Relaxed structures from a DFT study of MeCHO adsorbed on Si0.5Ge0.5(100)-(2×1), with one H on each dimer atom

They can include metastable forms and reference structures, such as a clean host or a free molecule. Learned potentials proposed many of the starting structures, and made any amorphous part.

A slab (C2Ge28H28OSi28), relaxed in r2SCAN+rVV10 with the first 32 atoms held:
87
Lattice="11.0667 0 0 0 11.0667 0 0 0 32" pbc="T T F"
H 3.598 0.842 5.015
H 9.121 0.841 5.006
H 4.704 1.916 5.021
H 10.257 1.954 5.036
H 0.807 3.582 5.037
H 6.372 3.599 5.017
H 1.93 4.685 5.029
H 7.483 4.721 5.046
H 9.133 6.326 5.044
H 3.584 6.371 5
H 4.724 7.489 5.036
H 10.237 7.505 5.044
H 0.831 9.102 5.049
H 6.342 9.119 5.042
H 1.928 10.234 5.017
H 7.467 10.225 5.018
Ge 2.767 0 5.959
Ge 8.3 0 5.959
Si 0 2.767 5.959
Ge 5.533 2.767 5.959
Ge 2.767 5.533 5.959
Si 8.3 5.533 5.959
Si 0 8.3 5.959
Si 5.533 8.3 5.959
Si 1.383 1.383 7.343
Ge 6.917 1.383 7.343
Si 4.15 4.15 7.343
Ge 9.683 4.15 7.343
Si 1.383 6.917 7.343
Si 6.917 6.917 7.343
Ge 4.15 9.683 7.343
Ge 9.683 9.683 7.343
Si 2.724 2.806 8.674
Si 0.049 5.513 8.703
Ge 5.534 5.534 8.72
Ge 2.753 8.279 8.742
Si 8.258 8.303 8.689
Si 5.55 11.046 8.715
Ge 11.063 0.045 8.76
Ge 8.332 2.739 8.787
Ge 4.118 1.384 9.984
Ge 9.666 6.902 9.988
Si 1.365 4.126 10.133
Si 6.932 4.162 10.058
Si 1.393 9.7 10.056
Si 9.709 1.391 10.23
Ge 4.165 6.922 10.22
Ge 6.911 9.671 10.171
Ge 5.538 2.772 11.364
Si 8.28 5.542 11.354
Ge 11.044 8.332 11.368
Si 2.768 11.056 11.353
Si 0.032 2.758 11.574
Ge 2.729 5.494 11.606
Si 5.542 8.309 11.64
Ge 8.339 11.057 11.651
Si 1.454 1.284 12.816
Ge 9.631 4.231 12.845
Si 6.992 6.839 12.842
Si 4.084 9.777 12.835
Ge 6.826 1.437 12.941
Ge 4.224 4.08 12.935
Ge 1.288 6.985 12.916
Si 9.778 9.609 12.932
Si 4.982 0.468 14.107
Ge 3.249 2.186 14.131
Si 6.061 5.08 14.105
Si 10.532 6.038 14.121
Ge 8.809 7.766 14.121
Ge 2.27 8.872 14.115
Si 0.517 10.586 14.073
Ge 7.77 3.328 14.154
O 8.259 11 15.28
H 5.293 0.069 15.511
H 5.716 5.493 15.499
H 10.875 5.639 15.52
H 0.207 10.997 15.476
H 2.821 2.528 15.569
H 8.174 3.01 15.607
H 8.396 8.088 15.565
H 2.671 8.529 15.561
C 8.352 0.062 16.478
H 9.094 0.772 16.902
H 6.841 9.699 16.982
C 7.526 10.386 17.473
H 6.97 0.036 18.084
H 8.187 9.844 18.156

A slab (C2Ge28H28OSi28), relaxed in r2SCAN+rVV10 with the first 32 atoms held:
87
Lattice="11.0667 0 0 0 11.0667 0 0 0 32" pbc="T T F"
H 3.598 0.842 5.015
H 9.121 0.841 5.006
H 4.704 1.916 5.021
H 10.257 1.954 5.036
H 0.807 3.582 5.037
H 6.372 3.599 5.017
H 1.93 4.685 5.029
H 7.483 4.721 5.046
H 9.133 6.326 5.044
H 3.584 6.371 5
H 4.724 7.489 5.036
H 10.237 7.505 5.044
H 0.831 9.102 5.049
H 6.342 9.119 5.042
H 1.928 10.234 5.017
H 7.467 10.225 5.018
Ge 2.767 0 5.959
Ge 8.3 0 5.959
Si 0 2.767 5.959
Ge 5.533 2.767 5.959
Ge 2.767 5.533 5.959
Si 8.3 5.533 5.959
Si 0 8.3 5.959
Si 5.533 8.3 5.959
Si 1.383 1.383 7.343
Ge 6.917 1.383 7.343
Si 4.15 4.15 7.343
Ge 9.683 4.15 7.343
Si 1.383 6.917 7.343
Si 6.917 6.917 7.343
Ge 4.15 9.683 7.343
Ge 9.683 9.683 7.343
Si 2.725 2.806 8.674
Si 0.05 5.513 8.703
Ge 5.534 5.535 8.721
Ge 2.755 8.278 8.742
Si 8.257 8.302 8.689
Si 5.549 11.045 8.715
Ge 11.065 0.045 8.76
Ge 8.332 2.741 8.786
Ge 4.116 1.381 9.985
Ge 9.662 6.898 9.986
Si 1.37 4.13 10.133
Si 6.935 4.166 10.06
Si 1.398 9.703 10.056
Si 9.713 1.397 10.227
Ge 4.169 6.926 10.223
Ge 6.898 9.658 10.17
Ge 5.535 2.775 11.359
Si 8.276 5.548 11.363
Ge 11.052 8.324 11.358
Si 2.773 11.053 11.362
Si 0.037 2.765 11.572
Ge 2.735 5.498 11.611
Ge 8.334 11.052 11.627
Si 5.536 8.305 11.659
Si 1.455 1.292 12.813
Ge 9.637 4.235 12.842
Ge 6.827 1.431 12.923
Ge 4.23 4.08 12.942
Si 6.988 6.837 12.864
Ge 1.29 6.99 12.922
Si 9.775 9.607 12.903
Si 4.08 9.774 12.857
Si 4.988 0.469 14.108
Ge 3.253 2.187 14.134
Ge 7.787 3.308 14.143
Si 6.079 5.056 14.113
Si 10.533 6.046 14.124
Ge 8.81 7.776 14.117
Ge 2.246 8.89 14.122
Si 0.495 10.602 14.058
O 5.421 8.209 15.216
H 5.335 0.099 15.513
H 5.755 5.406 15.526
H 10.874 5.649 15.523
H 0.147 11.014 15.452
H 2.827 2.53 15.572
H 8.195 2.963 15.588
H 8.423 8.143 15.561
H 2.587 8.567 15.586
C 5.552 8.341 16.41
H 6.276 9.084 16.809
H 4.115 6.856 16.968
C 4.796 7.565 17.434
H 5.505 7.042 18.083
H 4.245 8.259 18.075

A slab (C2Ge28H28OSi28), relaxed in r2SCAN+rVV10 with the first 32 atoms held:
87
Lattice="11.0667 0 0 0 11.0667 0 0 0 32" pbc="T T F"
H 3.598 0.842 5.015
H 9.121 0.841 5.006
H 4.704 1.916 5.021
H 10.257 1.954 5.036
H 0.807 3.582 5.037
H 6.372 3.599 5.017
H 1.93 4.685 5.029
H 7.483 4.721 5.046
H 9.133 6.326 5.044
H 3.584 6.371 5
H 4.724 7.489 5.036
H 10.237 7.505 5.044
H 0.831 9.102 5.049
H 6.342 9.119 5.042
H 1.928 10.234 5.017
H 7.467 10.225 5.018
Ge 2.767 0 5.959
Ge 8.3 0 5.959
Si 0 2.767 5.959
Ge 5.533 2.767 5.959
Ge 2.767 5.533 5.959
Si 8.3 5.533 5.959
Si 0 8.3 5.959
Si 5.533 8.3 5.959
Si 1.383 1.383 7.343
Ge 6.917 1.383 7.343
Si 4.15 4.15 7.343
Ge 9.683 4.15 7.343
Si 1.383 6.917 7.343
Si 6.917 6.917 7.343
Ge 4.15 9.683 7.343
Ge 9.683 9.683 7.343
Si 2.725 2.806 8.674
Si 0.049 5.513 8.703
Ge 5.534 5.535 8.721
Ge 2.755 8.279 8.742
Si 8.257 8.303 8.689
Si 5.549 11.046 8.715
Ge 11.064 0.045 8.76
Ge 8.332 2.741 8.786
Ge 4.116 1.381 9.986
Ge 9.662 6.898 9.987
Si 1.369 4.129 10.132
Si 6.935 4.165 10.06
Si 1.398 9.703 10.056
Si 9.712 1.395 10.227
Ge 4.171 6.928 10.221
Ge 6.899 9.66 10.171
Ge 5.536 2.774 11.36
Si 8.275 5.548 11.363
Ge 11.052 8.325 11.358
Si 2.772 11.052 11.362
Si 0.035 2.763 11.572
Ge 2.736 5.499 11.605
Ge 8.335 11.052 11.633
Si 5.538 8.307 11.659
Si 1.452 1.29 12.812
Ge 9.635 4.233 12.843
Ge 6.824 1.432 12.928
Ge 4.227 4.083 12.936
Si 6.99 6.839 12.864
Ge 1.292 6.987 12.917
Si 9.777 9.604 12.909
Si 4.082 9.776 12.857
Si 4.979 0.476 14.111
Ge 3.247 2.193 14.128
Ge 7.781 3.314 14.148
Si 6.072 5.063 14.11
Si 10.537 6.042 14.12
Ge 8.815 7.77 14.122
Ge 2.252 8.884 14.12
Si 0.5 10.597 14.062
O 5.598 8.378 15.227
H 5.311 0.124 15.522
H 5.734 5.429 15.518
H 10.882 5.643 15.518
H 0.155 11.009 15.457
H 2.821 2.538 15.566
H 8.188 2.97 15.593
H 8.444 8.126 15.569
H 2.61 8.547 15.579
C 5.433 8.225 16.414
H 4.722 7.455 16.78
H 6.813 9.739 17.036
C 6.129 9.013 17.47
H 6.666 8.33 18.134
H 5.381 9.519 18.089

A slab (C2Ge28H28OSi28), relaxed in r2SCAN+rVV10 with the first 32 atoms held:
87
Lattice="11.0667 0 0 0 11.0667 0 0 0 32" pbc="T T F"
H 3.598 0.842 5.015
H 9.121 0.841 5.006
H 4.704 1.916 5.021
H 10.257 1.954 5.036
H 0.807 3.582 5.037
H 6.372 3.599 5.017
H 1.93 4.685 5.029
H 7.483 4.721 5.046
H 9.133 6.326 5.044
H 3.584 6.371 5
H 4.724 7.489 5.036
H 10.237 7.505 5.044
H 0.831 9.102 5.049
H 6.342 9.119 5.042
H 1.928 10.234 5.017
H 7.467 10.225 5.018
Ge 2.767 0 5.959
Ge 8.3 0 5.959
Si 0 2.767 5.959
Ge 5.533 2.767 5.959
Ge 2.767 5.533 5.959
Si 8.3 5.533 5.959
Si 0 8.3 5.959
Si 5.533 8.3 5.959
Si 1.383 1.383 7.343
Ge 6.917 1.383 7.343
Si 4.15 4.15 7.343
Ge 9.683 4.15 7.343
Si 1.383 6.917 7.343
Si 6.917 6.917 7.343
Ge 4.15 9.683 7.343
Ge 9.683 9.683 7.343
Si 2.725 2.807 8.675
Si 0.049 5.513 8.702
Ge 5.534 5.533 8.722
Ge 2.755 8.276 8.741
Si 8.258 8.303 8.688
Si 5.548 11.05 8.714
Ge 11.064 0.045 8.76
Ge 8.333 2.739 8.787
Ge 4.121 1.39 9.989
Ge 9.664 6.899 9.987
Si 1.365 4.127 10.133
Si 6.935 4.163 10.06
Si 1.397 9.7 10.054
Si 9.715 1.396 10.231
Ge 4.162 6.917 10.223
Ge 6.905 9.669 10.166
Ge 5.542 2.778 11.373
Si 8.283 5.538 11.36
Ge 11.055 8.322 11.362
Si 2.771 11.055 11.352
Si 0.036 2.764 11.58
Ge 2.728 5.486 11.614
Si 5.538 8.309 11.636
Ge 8.34 11.055 11.637
Si 1.457 1.282 12.813
Si 6.998 6.852 12.835
Si 4.082 9.774 12.836
Ge 6.836 1.435 12.938
Ge 9.631 4.231 12.859
Ge 1.287 6.982 12.927
Si 9.783 9.604 12.91
Ge 4.229 4.084 12.955
Si 4.996 0.455 14.109
Ge 3.256 2.172 14.132
Si 6.067 5.113 14.119
Si 10.525 6.049 14.136
Ge 8.803 7.784 14.125
Ge 2.265 8.875 14.12
Si 0.511 10.59 14.067
Ge 7.766 3.327 14.163
H 5.338 0.045 15.503
H 10.869 5.655 15.534
H 0.169 11.004 15.46
H 2.817 2.501 15.57
H 8.18 2.986 15.607
O 5.722 5.681 15.627
H 8.375 8.157 15.551
H 2.662 8.545 15.569
H 3.05 5.29 15.696
H 5.012 3.853 16.339
C 4.979 4.922 16.59
C 3.552 5.414 16.66
H 3.528 6.472 16.922
H 2.991 4.853 17.41
H 5.485 5.049 17.551
